Relaxed structures from a DFT study of an adlayer of atomic I on Si-terminated TiSi(210) (axes b < c < a)

They can include metastable forms and reference structures, such as a clean host or a free molecule. Learned potentials proposed many of the starting structures, and made any amorphous part.

A slab (I4Si32Ti32), relaxed in rev-vdW-DF2 with the first 36 atoms held:
68
Lattice="10.9641 0 0 -4.5495 8.8918 0 0 0 25" pbc="T T F"
Si -0.157 1.901 6
Si 4.657 3.206 6
Si -2.432 6.347 6
Si 2.382 7.652 6
Ti 2.087 3.151 6.142
Ti 6.984 4.295 6.142
Ti -0.188 7.597 6.142
Ti 4.709 8.741 6.142
Ti 1.447 0.019 6.636
Ti 6.344 1.162 6.636
Ti -0.828 4.465 6.636
Ti 4.069 5.608 6.636
Si 3.774 1.107 6.778
Si 8.588 2.413 6.778
Si 1.499 5.553 6.778
Si 6.313 6.859 6.778
Si 8.401 0.67 8.426
Si 2.251 1.975 8.426
Si 6.126 5.116 8.426
Si -0.024 6.421 8.426
Ti -0.319 1.92 8.568
Ti 4.578 3.064 8.568
Ti -2.594 6.366 8.568
Ti 2.303 7.51 8.568
Ti 7.73 3.234 9.062
Ti 1.663 4.377 9.062
Ti 5.455 7.68 9.062
Ti -0.612 8.823 9.062
Si 6.182 1.181 9.204
Si -0.907 4.322 9.204
Si 3.907 5.627 9.204
Si -3.182 8.768 9.204
Si -0.155 0.744 10.852
Si 3.72 3.885 10.852
Si -2.43 5.19 10.852
Si 1.445 8.331 10.852
Ti 8.24 0.672 11.019
Ti 2.165 1.842 11.02
Ti 5.966 5.119 11.028
Ti -0.115 6.29 11.004
Ti 5.332 2.01 11.496
Ti -0.728 3.15 11.46
Ti 3.07 6.471 11.479
Ti -2.991 7.593 11.468
Si -0.758 8.828 11.645
Si 7.648 3.101 11.673
Si 1.513 4.404 11.654
Si 5.385 7.558 11.684
Ti -2.447 5.048 13.345
Ti 1.332 8.398 13.348
Ti -0.145 0.63 13.415
Si 1.328 2.767 13.413
Ti 3.606 3.94 13.352
Si 6.192 3.91 13.476
Si -0.938 7.169 13.475
Si 3.929 8.377 13.49
Ti 2.893 0.818 13.854
Ti 7.836 1.891 14.025
Ti 0.629 5.243 14.007
Ti 5.531 6.306 14.02
Si -3.197 7.469 14.044
Si -0.916 3.126 14.08
Si 2.903 6.338 14.101
Si 5.161 1.873 14.156
I 1.3 0.709 16.131
I 0.389 5.226 16.64
I 5.42 5.939 16.623
I 7.811 1.732 16.651

A slab (I5Si32Ti32), relaxed in rev-vdW-DF2 with the first 36 atoms held:
69
Lattice="10.9641 0 0 -4.5495 8.8918 0 0 0 25" pbc="T T F"
Si -0.157 1.901 6
Si 4.657 3.206 6
Si -2.432 6.347 6
Si 2.382 7.652 6
Ti 2.087 3.151 6.142
Ti 6.984 4.295 6.142
Ti -0.188 7.597 6.142
Ti 4.709 8.741 6.142
Ti 1.447 0.019 6.636
Ti 6.344 1.162 6.636
Ti -0.828 4.465 6.636
Ti 4.069 5.608 6.636
Si 3.774 1.107 6.778
Si 8.588 2.413 6.778
Si 1.499 5.553 6.778
Si 6.313 6.859 6.778
Si 8.401 0.67 8.426
Si 2.251 1.975 8.426
Si 6.126 5.116 8.426
Si -0.024 6.421 8.426
Ti -0.319 1.92 8.568
Ti 4.578 3.064 8.568
Ti -2.594 6.366 8.568
Ti 2.303 7.51 8.568
Ti 7.73 3.234 9.062
Ti 1.663 4.377 9.062
Ti 5.455 7.68 9.062
Ti -0.612 8.823 9.062
Si 6.182 1.181 9.204
Si -0.907 4.322 9.204
Si 3.907 5.627 9.204
Si -3.182 8.768 9.204
Si -0.155 0.744 10.852
Si 3.72 3.885 10.852
Si -2.43 5.19 10.852
Si 1.445 8.331 10.852
Ti 8.242 0.69 11.008
Ti 2.171 1.837 10.983
Ti 5.963 5.123 11.018
Ti -0.102 6.276 11.029
Ti -2.999 7.592 11.448
Ti 5.345 2.021 11.474
Ti -0.721 3.148 11.463
Ti 3.054 6.46 11.498
Si 5.372 7.552 11.648
Si -0.755 8.835 11.65
Si 7.649 3.12 11.681
Si 1.514 4.389 11.678
Ti -0.162 0.58 13.336
Si 1.311 2.657 13.366
Ti 3.576 3.927 13.426
Ti -2.418 5.063 13.419
Si -0.908 7.181 13.411
Ti 1.35 8.395 13.361
Si 3.932 8.419 13.419
Si 6.185 3.953 13.496
Ti 2.913 0.763 13.977
Ti 7.799 1.885 14.005
Ti 0.66 5.216 13.982
Ti 5.577 6.396 13.985
Si 5.161 1.896 14.098
Si -0.908 2.996 14.053
Si 2.94 6.418 14.124
Si -3.161 7.561 14.058
I 2.446 4.327 16.078
I -1.286 5.241 16.1
I 2.652 0.498 16.61
I 7.597 1.466 16.602
I 5.629 6.588 16.62

A slab (I5Si32Ti32), relaxed in rev-vdW-DF2 with the first 36 atoms held:
69
Lattice="10.9641 0 0 -4.5495 8.8918 0 0 0 25" pbc="T T F"
Si -0.157 1.901 6
Si 4.657 3.206 6
Si -2.432 6.347 6
Si 2.382 7.652 6
Ti 2.087 3.151 6.142
Ti 6.984 4.295 6.142
Ti -0.188 7.597 6.142
Ti 4.709 8.741 6.142
Ti 1.447 0.019 6.636
Ti 6.344 1.162 6.636
Ti -0.828 4.465 6.636
Ti 4.069 5.608 6.636
Si 3.774 1.107 6.778
Si 8.588 2.413 6.778
Si 1.499 5.553 6.778
Si 6.313 6.859 6.778
Si 8.401 0.67 8.426
Si 2.251 1.975 8.426
Si 6.126 5.116 8.426
Si -0.024 6.421 8.426
Ti -0.319 1.92 8.568
Ti 4.578 3.064 8.568
Ti -2.594 6.366 8.568
Ti 2.303 7.51 8.568
Ti 7.73 3.234 9.062
Ti 1.663 4.377 9.062
Ti 5.455 7.68 9.062
Ti -0.612 8.823 9.062
Si 6.182 1.181 9.204
Si -0.907 4.322 9.204
Si 3.907 5.627 9.204
Si -3.182 8.768 9.204
Si -0.155 0.744 10.852
Si 3.72 3.885 10.852
Si -2.43 5.19 10.852
Si 1.445 8.331 10.852
Ti 8.251 0.68 11
Ti 2.159 1.85 11.028
Ti 5.963 5.131 11.012
Ti -0.109 6.294 11.019
Ti 5.334 2.012 11.488
Ti -0.726 3.142 11.479
Ti 3.069 6.462 11.468
Ti -3.006 7.579 11.496
Si 7.659 3.111 11.613
Si 1.516 4.386 11.685
Si 5.389 7.55 11.674
Si -0.769 8.843 11.67
Ti 1.338 8.419 13.336
Ti -0.267 0.687 13.377
Si 6.214 3.887 13.37
Ti 3.619 3.961 13.405
Ti -2.51 5.112 13.36
Si 3.895 8.362 13.398
Si 1.336 2.752 13.526
Si -0.937 7.21 13.46
Ti 7.905 1.911 13.839
Ti 2.998 0.882 13.998
Ti 0.649 5.308 13.994
Ti 5.594 6.318 13.997
Si -0.934 3.309 14.064
Si 2.888 6.393 14.061
Si -3.212 7.809 14.086
Si 5.337 1.875 14.17
I 7.727 5.989 16.013
I 9.609 1.317 16.076
I 4.296 4.815 16.098
I 0.487 5.45 16.647
I 2.918 0.931 16.653

A slab (I5Si32Ti32), relaxed in rev-vdW-DF2 with the first 36 atoms held:
69
Lattice="10.9641 0 0 -4.5495 8.8918 0 0 0 25" pbc="T T F"
Si -0.157 1.901 6
Si 4.657 3.206 6
Si -2.432 6.347 6
Si 2.382 7.652 6
Ti 2.087 3.151 6.142
Ti 6.984 4.295 6.142
Ti -0.188 7.597 6.142
Ti 4.709 8.741 6.142
Ti 1.447 0.019 6.636
Ti 6.344 1.162 6.636
Ti -0.828 4.465 6.636
Ti 4.069 5.608 6.636
Si 3.774 1.107 6.778
Si 8.588 2.413 6.778
Si 1.499 5.553 6.778
Si 6.313 6.859 6.778
Si 8.401 0.67 8.426
Si 2.251 1.975 8.426
Si 6.126 5.116 8.426
Si -0.024 6.421 8.426
Ti -0.319 1.92 8.568
Ti 4.578 3.064 8.568
Ti -2.594 6.366 8.568
Ti 2.303 7.51 8.568
Ti 7.73 3.234 9.062
Ti 1.663 4.377 9.062
Ti 5.455 7.68 9.062
Ti -0.612 8.823 9.062
Si 6.182 1.181 9.204
Si -0.907 4.322 9.204
Si 3.907 5.627 9.204
Si -3.182 8.768 9.204
Si -0.155 0.744 10.852
Si 3.72 3.885 10.852
Si -2.43 5.19 10.852
Si 1.445 8.331 10.852
Ti 8.24 0.686 10.985
Ti 2.162 1.839 11.019
Ti 5.962 5.138 11.027
Ti -0.099 6.282 11.009
Ti 5.336 2.017 11.447
Ti -0.715 3.153 11.474
Ti 3.063 6.464 11.463
Ti -3.002 7.589 11.497
Si -0.763 8.831 11.649
Si 7.655 3.111 11.65
Si 1.522 4.378 11.681
Si 5.378 7.554 11.677
Ti 1.303 8.425 13.339
Ti -0.207 0.609 13.42
Ti 3.623 3.973 13.42
Si 6.225 3.955 13.411
Ti -2.438 5.083 13.356
Si -0.904 7.156 13.424
Si 3.853 8.399 13.367
Si 1.342 2.705 13.503
Ti 2.966 0.784 13.986
Ti 7.805 1.916 13.977
Ti 0.608 5.222 14.004
Ti 5.552 6.377 13.979
Si 5.211 1.911 14.057
Si -0.931 3.086 14.097
Si 2.827 6.407 14.053
Si -3.108 7.53 14.123
I 4.431 4.795 16.1
I 5.864 8.349 16.078
I 3.137 0.721 16.621
I 7.421 1.857 16.607
I 0.17 5.3 16.605

A slab (I5Si32Ti32), relaxed in rev-vdW-DF2 with the first 36 atoms held:
69
Lattice="10.9641 0 0 -4.5495 8.8918 0 0 0 25" pbc="T T F"
Si -0.157 1.901 6
Si 4.657 3.206 6
Si -2.432 6.347 6
Si 2.382 7.652 6
Ti 2.087 3.151 6.142
Ti 6.984 4.295 6.142
Ti -0.188 7.597 6.142
Ti 4.709 8.741 6.142
Ti 1.447 0.019 6.636
Ti 6.344 1.162 6.636
Ti -0.828 4.465 6.636
Ti 4.069 5.608 6.636
Si 3.774 1.107 6.778
Si 8.588 2.413 6.778
Si 1.499 5.553 6.778
Si 6.313 6.859 6.778
Si 8.401 0.67 8.426
Si 2.251 1.975 8.426
Si 6.126 5.116 8.426
Si -0.024 6.421 8.426
Ti -0.319 1.92 8.568
Ti 4.578 3.064 8.568
Ti -2.594 6.366 8.568
Ti 2.303 7.51 8.568
Ti 7.73 3.234 9.062
Ti 1.663 4.377 9.062
Ti 5.455 7.68 9.062
Ti -0.612 8.823 9.062
Si 6.182 1.181 9.204
Si -0.907 4.322 9.204
Si 3.907 5.627 9.204
Si -3.182 8.768 9.204
Si -0.155 0.744 10.852
Si 3.72 3.885 10.852
Si -2.43 5.19 10.852
Si 1.445 8.331 10.852
Ti 8.245 0.671 11.023
Ti 2.16 1.848 11.009
Ti 5.971 5.109 11.019
Ti -0.101 6.282 11.016
Ti 5.345 2.025 11.485
Ti -0.711 3.146 11.471
Ti 3.041 6.461 11.497
Ti -2.995 7.599 11.455
Si -0.753 8.855 11.647
Si 7.663 3.106 11.672
Si 1.519 4.387 11.691
Si 5.379 7.541 11.667
Ti -0.149 0.601 13.34
Ti 3.634 3.857 13.347
Ti -2.423 5.061 13.396
Si -0.962 7.198 13.357
Ti 1.334 8.361 13.365
Si 1.355 2.709 13.5
Si 6.216 3.907 13.494
Si 3.956 8.36 13.458
Ti 2.931 0.79 14
Ti 7.843 1.854 13.99
Si -0.893 3.019 14.045
Ti 0.638 5.282 13.989
Ti 5.641 6.337 14
Si 5.223 1.849 14.117
Si 3.08 6.192 14.093
Si -3.161 7.587 14.081
I 1.58 7.219 16.005
I -1.323 5.04 16.089
I 2.701 0.702 16.646
I 7.827 1.652 16.633
I 5.631 6.26 16.648

A slab (I6Si32Ti32), relaxed in rev-vdW-DF2 with the first 36 atoms held:
70
Lattice="10.9641 0 0 -4.5495 8.8918 0 0 0 25" pbc="T T F"
Si -0.157 1.901 6
Si 4.657 3.206 6
Si -2.432 6.347 6
Si 2.382 7.652 6
Ti 2.087 3.151 6.142
Ti 6.984 4.295 6.142
Ti -0.188 7.597 6.142
Ti 4.709 8.741 6.142
Ti 1.447 0.019 6.636
Ti 6.344 1.162 6.636
Ti -0.828 4.465 6.636
Ti 4.069 5.608 6.636
Si 3.774 1.107 6.778
Si 8.588 2.413 6.778
Si 1.499 5.553 6.778
Si 6.313 6.859 6.778
Si 8.401 0.67 8.426
Si 2.251 1.975 8.426
Si 6.126 5.116 8.426
Si -0.024 6.421 8.426
Ti -0.319 1.92 8.568
Ti 4.578 3.064 8.568
Ti -2.594 6.366 8.568
Ti 2.303 7.51 8.568
Ti 7.73 3.234 9.062
Ti 1.663 4.377 9.062
Ti 5.455 7.68 9.062
Ti -0.612 8.823 9.062
Si 6.182 1.181 9.204
Si -0.907 4.322 9.204
Si 3.907 5.627 9.204
Si -3.182 8.768 9.204
Si -0.155 0.744 10.852
Si 3.72 3.885 10.852
Si -2.43 5.19 10.852
Si 1.445 8.331 10.852
Ti 8.239 0.694 11.01
Ti 2.176 1.827 10.985
Ti 5.964 5.14 11.01
Ti -0.098 6.273 10.985
Ti -0.728 3.143 11.427
Ti -3.003 7.588 11.427
Ti 5.338 2.01 11.497
Ti 3.063 6.456 11.497
Si 7.642 3.119 11.665
Si 1.511 4.394 11.653
Si 5.367 7.564 11.664
Si -0.763 8.84 11.653
Si 1.334 2.687 13.304
Si -0.941 7.132 13.304
Ti -0.13 0.584 13.415
Ti 3.59 3.921 13.432
Ti -2.405 5.03 13.415
Ti 1.315 8.366 13.431
Si 6.203 3.992 13.462
Si 3.928 8.438 13.462
Ti 2.914 0.741 13.963
Ti 7.83 1.939 13.99
Si -0.883 3.033 14.009
Ti 0.639 5.187 13.964
Ti 5.555 6.385 13.99
Si -3.157 7.479 14.009
Si 5.195 1.967 14.113
Si 2.92 6.413 14.113
I 0.99 0.893 16.091
I 2.411 4.372 16.054
I -1.285 5.338 16.091
I 0.136 8.817 16.054
I 7.93 1.868 16.623
I 5.656 6.314 16.623

A slab (I6Si32Ti32), relaxed in rev-vdW-DF2 with the first 36 atoms held:
70
Lattice="10.9641 0 0 -4.5495 8.8918 0 0 0 25" pbc="T T F"
Si -0.157 1.901 6
Si 4.657 3.206 6
Si -2.432 6.347 6
Si 2.382 7.652 6
Ti 2.087 3.151 6.142
Ti 6.984 4.295 6.142
Ti -0.188 7.597 6.142
Ti 4.709 8.741 6.142
Ti 1.447 0.019 6.636
Ti 6.344 1.162 6.636
Ti -0.828 4.465 6.636
Ti 4.069 5.608 6.636
Si 3.774 1.107 6.778
Si 8.588 2.413 6.778
Si 1.499 5.553 6.778
Si 6.313 6.859 6.778
Si 8.401 0.67 8.426
Si 2.251 1.975 8.426
Si 6.126 5.116 8.426
Si -0.024 6.421 8.426
Ti -0.319 1.92 8.568
Ti 4.578 3.064 8.568
Ti -2.594 6.366 8.568
Ti 2.303 7.51 8.568
Ti 7.73 3.234 9.062
Ti 1.663 4.377 9.062
Ti 5.455 7.68 9.062
Ti -0.612 8.823 9.062
Si 6.182 1.181 9.204
Si -0.907 4.322 9.204
Si 3.907 5.627 9.204
Si -3.182 8.768 9.204
Si -0.155 0.744 10.852
Si 3.72 3.885 10.852
Si -2.43 5.19 10.852
Si 1.445 8.331 10.852
Ti 8.243 0.68 11.005
Ti 2.159 1.856 11.018
Ti 5.968 5.126 11.006
Ti -0.116 6.301 11.017
Ti 5.344 2.02 11.45
Ti -0.73 3.138 11.495
Ti 3.069 6.467 11.45
Ti -3.005 7.583 11.496
Si 7.67 3.097 11.662
Si 1.506 4.399 11.665
Si 5.395 7.543 11.662
Si -0.769 8.844 11.665
Ti -0.252 0.693 13.361
Si 6.206 3.913 13.371
Ti 3.61 3.993 13.396
Ti -2.527 5.138 13.361
Ti 1.336 8.439 13.393
Si 3.931 8.36 13.37
Si 1.327 2.784 13.474
Si -0.948 7.23 13.473
Ti 2.915 0.877 13.969
Ti 7.859 1.879 13.986
Si 5.159 1.956 14.038
Ti 0.642 5.324 13.97
Ti 5.583 6.324 13.989
Si 2.887 6.402 14.039
Si -0.96 3.341 14.085
Si -3.235 7.786 14.086
I 9.988 1.543 16.035
I 7.715 5.992 16.036
I 6.529 0.433 16.102
I 4.261 4.869 16.105
I 2.753 1.023 16.629
I 0.48 5.47 16.631

A slab (I6Si32Ti32), relaxed in rev-vdW-DF2 with the first 36 atoms held:
70
Lattice="10.9641 0 0 -4.5495 8.8918 0 0 0 25" pbc="T T F"
Si -0.157 1.901 6
Si 4.657 3.206 6
Si -2.432 6.347 6
Si 2.382 7.652 6
Ti 2.087 3.151 6.142
Ti 6.984 4.295 6.142
Ti -0.188 7.597 6.142
Ti 4.709 8.741 6.142
Ti 1.447 0.019 6.636
Ti 6.344 1.162 6.636
Ti -0.828 4.465 6.636
Ti 4.069 5.608 6.636
Si 3.774 1.107 6.778
Si 8.588 2.413 6.778
Si 1.499 5.553 6.778
Si 6.313 6.859 6.778
Si 8.401 0.67 8.426
Si 2.251 1.975 8.426
Si 6.126 5.116 8.426
Si -0.024 6.421 8.426
Ti -0.319 1.92 8.568
Ti 4.578 3.064 8.568
Ti -2.594 6.366 8.568
Ti 2.303 7.51 8.568
Ti 7.73 3.234 9.062
Ti 1.663 4.377 9.062
Ti 5.455 7.68 9.062
Ti -0.612 8.823 9.062
Si 6.182 1.181 9.204
Si -0.907 4.322 9.204
Si 3.907 5.627 9.204
Si -3.182 8.768 9.204
Si -0.155 0.744 10.852
Si 3.72 3.885 10.852
Si -2.43 5.19 10.852
Si 1.445 8.331 10.852
Ti 8.246 0.689 10.989
Ti 2.158 1.849 11.023
Ti 5.966 5.131 11.018
Ti -0.108 6.29 11.02
Ti 5.348 2.019 11.47
Ti -0.713 3.155 11.466
Ti 3.063 6.456 11.459
Ti -3 7.572 11.475
Si 7.677 3.1 11.666
Si 1.515 4.386 11.665
Si 5.391 7.541 11.68
Si -0.768 8.848 11.656
Ti 1.297 8.442 13.342
Si 3.822 8.381 13.304
Ti -0.269 0.667 13.406
Ti 3.616 3.975 13.404
Si 6.198 3.952 13.357
Ti -2.464 5.088 13.353
Si -0.913 7.194 13.438
Si 1.32 2.739 13.489
Ti 2.983 0.871 13.983
Ti 7.864 1.896 14.005
Ti 0.609 5.261 13.959
Ti 5.578 6.434 14.044
Si -0.942 3.184 14.092
Si 2.825 6.429 14.065
Si -3.135 7.775 14.055
Si 5.239 1.937 14.165
I 7.734 5.972 15.969
I 5.259 8.853 15.999
I 4.137 4.974 16.073
I 2.886 0.915 16.633
I 6.815 2.244 16.565
I 0.387 5.212 16.624

A slab (I7Si32Ti32), relaxed in rev-vdW-DF2 with the first 36 atoms held:
71
Lattice="10.9641 0 0 -4.5495 8.8918 0 0 0 25" pbc="T T F"
Si -0.157 1.901 6
Si 4.657 3.206 6
Si -2.432 6.347 6
Si 2.382 7.652 6
Ti 2.087 3.151 6.142
Ti 6.984 4.295 6.142
Ti -0.188 7.597 6.142
Ti 4.709 8.741 6.142
Ti 1.447 0.019 6.636
Ti 6.344 1.162 6.636
Ti -0.828 4.465 6.636
Ti 4.069 5.608 6.636
Si 3.774 1.107 6.778
Si 8.588 2.413 6.778
Si 1.499 5.553 6.778
Si 6.313 6.859 6.778
Si 8.401 0.67 8.426
Si 2.251 1.975 8.426
Si 6.126 5.116 8.426
Si -0.024 6.421 8.426
Ti -0.319 1.92 8.568
Ti 4.578 3.064 8.568
Ti -2.594 6.366 8.568
Ti 2.303 7.51 8.568
Ti 7.73 3.234 9.062
Ti 1.663 4.377 9.062
Ti 5.455 7.68 9.062
Ti -0.612 8.823 9.062
Si 6.182 1.181 9.204
Si -0.907 4.322 9.204
Si 3.907 5.627 9.204
Si -3.182 8.768 9.204
Si -0.155 0.744 10.852
Si 3.72 3.885 10.852
Si -2.43 5.19 10.852
Si 1.445 8.331 10.852
Ti 8.245 0.682 11.015
Ti 2.171 1.838 11.007
Ti 5.974 5.128 10.989
Ti -0.115 6.296 11.014
Ti 5.324 2.019 11.45
Ti -0.727 3.125 11.473
Ti 3.069 6.469 11.458
Ti -2.991 7.604 11.486
Si 1.513 4.404 11.638
Si 7.667 3.086 11.701
Si 5.401 7.544 11.659
Si -0.761 8.841 11.688
Ti -0.172 0.62 13.345
Ti 3.581 3.984 13.339
Si 6.124 3.965 13.322
Si 1.354 2.727 13.359
Ti -2.523 5.091 13.426
Si -0.938 7.149 13.444
Ti 1.345 8.38 13.424
Si 3.932 8.387 13.364
Ti 2.953 0.833 14.028
Si 5.277 1.896 14.029
Ti 0.721 5.308 13.953
Ti 5.552 6.37 14.008
Ti 7.882 1.956 14.108
Si -0.828 3.317 14.064
Si 2.983 6.341 14.1
Si -3.195 7.596 14.199
I 10.141 1.494 15.969
I 3.684 2.923 15.978
I 7.668 4.226 16.046
I 6.583 0.259 16.153
I -2.083 8.367 16.534
I 0.711 5.335 16.621
I 4.974 6.748 16.649

A slab (I7Si32Ti32), relaxed in rev-vdW-DF2 with the first 36 atoms held:
71
Lattice="10.9641 0 0 -4.5495 8.8918 0 0 0 25" pbc="T T F"
Si -0.157 1.901 6
Si 4.657 3.206 6
Si -2.432 6.347 6
Si 2.382 7.652 6
Ti 2.087 3.151 6.142
Ti 6.984 4.295 6.142
Ti -0.188 7.597 6.142
Ti 4.709 8.741 6.142
Ti 1.447 0.019 6.636
Ti 6.344 1.162 6.636
Ti -0.828 4.465 6.636
Ti 4.069 5.608 6.636
Si 3.774 1.107 6.778
Si 8.588 2.413 6.778
Si 1.499 5.553 6.778
Si 6.313 6.859 6.778
Si 8.401 0.67 8.426
Si 2.251 1.975 8.426
Si 6.126 5.116 8.426
Si -0.024 6.421 8.426
Ti -0.319 1.92 8.568
Ti 4.578 3.064 8.568
Ti -2.594 6.366 8.568
Ti 2.303 7.51 8.568
Ti 7.73 3.234 9.062
Ti 1.663 4.377 9.062
Ti 5.455 7.68 9.062
Ti -0.612 8.823 9.062
Si 6.182 1.181 9.204
Si -0.907 4.322 9.204
Si 3.907 5.627 9.204
Si -3.182 8.768 9.204
Si -0.155 0.744 10.852
Si 3.72 3.885 10.852
Si -2.43 5.19 10.852
Si 1.445 8.331 10.852
Ti 8.241 0.682 11.028
Ti 2.179 1.829 11.01
Ti 5.97 5.121 10.98
Ti -0.094 6.275 10.99
Ti -2.993 7.606 11.432
Ti 5.311 2.023 11.45
Ti -0.723 3.15 11.468
Ti 3.065 6.453 11.459
Si 5.377 7.547 11.625
Si 7.653 3.09 11.651
Si 1.518 4.402 11.672
Si -0.754 8.849 11.703
Si 1.375 2.707 13.349
Ti 3.6 3.925 13.343
Si 6.165 3.945 13.329
Si -0.999 7.057 13.291
Ti -0.167 0.627 13.412
Ti -2.482 5.018 13.4
Si 3.958 8.333 13.391
Ti 1.332 8.305 13.603
Ti 5.538 6.311 13.908
Si 5.328 1.847 14.035
Ti 7.909 1.924 13.952
Si -3.204 7.444 14.02
Ti 2.951 0.744 14.076
Si -0.806 3.118 14.1
Ti 0.69 5.229 14.076
Si 2.974 6.268 14.107
I 3.927 2.799 15.978
I 8.189 3.951 16.04
I -0.294 7.894 16.008
I 0.834 0.652 16.102
I 7.503 0.37 16.227
I 5.3 6.245 16.577
I 0.979 4.579 16.731

A slab (I8Si32Ti32), relaxed in rev-vdW-DF2 with the first 36 atoms held:
72
Lattice="10.9641 0 0 -4.5495 8.8918 0 0 0 25" pbc="T T F"
Si -0.157 1.901 6
Si 4.657 3.206 6
Si -2.432 6.347 6
Si 2.382 7.652 6
Ti 2.087 3.151 6.142
Ti 6.984 4.295 6.142
Ti -0.188 7.597 6.142
Ti 4.709 8.741 6.142
Ti 1.447 0.019 6.636
Ti 6.344 1.162 6.636
Ti -0.828 4.465 6.636
Ti 4.069 5.608 6.636
Si 3.774 1.107 6.778
Si 8.588 2.413 6.778
Si 1.499 5.553 6.778
Si 6.313 6.859 6.778
Si 8.401 0.67 8.426
Si 2.251 1.975 8.426
Si 6.126 5.116 8.426
Si -0.024 6.421 8.426
Ti -0.319 1.92 8.568
Ti 4.578 3.064 8.568
Ti -2.594 6.366 8.568
Ti 2.303 7.51 8.568
Ti 7.73 3.234 9.062
Ti 1.663 4.377 9.062
Ti 5.455 7.68 9.062
Ti -0.612 8.823 9.062
Si 6.182 1.181 9.204
Si -0.907 4.322 9.204
Si 3.907 5.627 9.204
Si -3.182 8.768 9.204
Si -0.155 0.744 10.852
Si 3.72 3.885 10.852
Si -2.43 5.19 10.852
Si 1.445 8.331 10.852
Ti 8.246 0.666 11.024
Ti 2.171 1.845 11.019
Ti 5.983 5.123 10.994
Ti -0.108 6.295 11.028
Ti 5.324 2.02 11.456
Ti -0.709 3.131 11.475
Ti 3.075 6.468 11.489
Ti -3.001 7.602 11.457
Si 7.683 3.076 11.704
Si 1.526 4.416 11.694
Si 5.4 7.542 11.673
Si -0.766 8.854 11.695
Ti -0.186 0.639 13.331
Ti 3.608 3.916 13.343
Si 6.142 3.934 13.31
Si 1.377 2.7 13.394
Ti -2.517 5.09 13.395
Si -1.003 7.114 13.37
Ti 1.339 8.323 13.359
Si 3.909 8.407 13.413
Si -0.818 3.342 14.046
Ti 5.667 6.332 13.975
Ti 3.017 0.8 14.087
Si 5.406 1.832 14.075
Ti 0.742 5.313 14.099
Ti 7.912 1.993 14.225
Si 3.089 6.262 14.162
Si -3.176 7.691 14.179
I 10.132 1.44 15.894
I 3.773 2.821 15.927
I 0.634 7.733 15.877
I 7.526 4.763 15.972
I 4.441 6.795 16.518
I 0.919 4.492 16.811
I -2.612 8.481 16.784
I 6.965 1.439 17.142
